Relaxed surfaces of Y2BiSb (R-3m)

Miller indices refer to the conventional cell with roughly a = 4.4 Å, c = 21.6 Å. A slab's termination, or an adsorbate's site, needn't be the most stable one. Unless it was free, the lattice is the bulk crystal's, which may come from another functional.

A (10-14) slab (5 Bi, 5 Sb and 10 Y atoms), relaxed in r2SCAN:
20
Lattice="4.4292 0 0 0 8.8619 0 0 0 27.8731" pbc="T T F"
Bi 2.215 2.216 7.513
Sb 2.215 6.653 7.591
Y 0 4.467 7.788
Y 0 8.834 7.811
Sb 0 0.005 10.825
Y 2.215 2.189 10.786
Bi 0 4.431 10.836
Y 2.215 6.68 10.76
Y 0 0.034 13.912
Sb 2.215 2.217 13.937
Bi 2.215 6.648 13.937
Y 0 4.4 13.961
Bi 0 0.003 17.037
Sb 0 4.429 17.048
Y 2.215 2.246 17.087
Y 2.215 6.617 17.113
Y 0 4.462 20.062
Y 0 8.829 20.085
Sb 2.215 6.643 20.282
Bi 2.215 2.219 20.36
